Relaxed crystal structures

V2IrB2 (Pnnm), relaxed in PBEsol:
{"group": "Pnnm", "cell": {"a": 7.118, "b": 9.199, "c": 3.051}, "sites": [["V", "4g", 0.0741, 0.1397, 0], ["V", "4g", 0.3146, 0.8675, 0], ["Ir", "4g", 0.1269, 0.6043, 0], ["B", "4g", 0.3757, 0.2681, 0], ["B", "4g", 0.3854, 0.4606, 0]]}

Nb2IrB2 (Pnnm), relaxed in r2SCAN:
{"group": "Pnnm", "cell": {"a": 7.47, "b": 9.565, "c": 3.348}, "sites": [["Nb", "4g", 0.0749, 0.1407, 0], ["Nb", "4g", 0.3236, 0.8763, 0], ["Ir", "4g", 0.1288, 0.6074, 0], ["B", "4g", 0.3729, 0.2658, 0], ["B", "4g", 0.3857, 0.4601, 0]]}

Ti2IrB2 (Pnnm), relaxed in r2SCAN:
{"group": "Pnnm", "cell": {"a": 7.255, "b": 9.415, "c": 3.258}, "sites": [["Ti", "4g", 0.0814, 0.1369, 0], ["Ti", "4g", 0.3315, 0.8771, 0], ["Ir", "4g", 0.1314, 0.6118, 0], ["B", "4g", 0.3743, 0.2702, 0], ["B", "4g", 0.3839, 0.4594, 0]]}
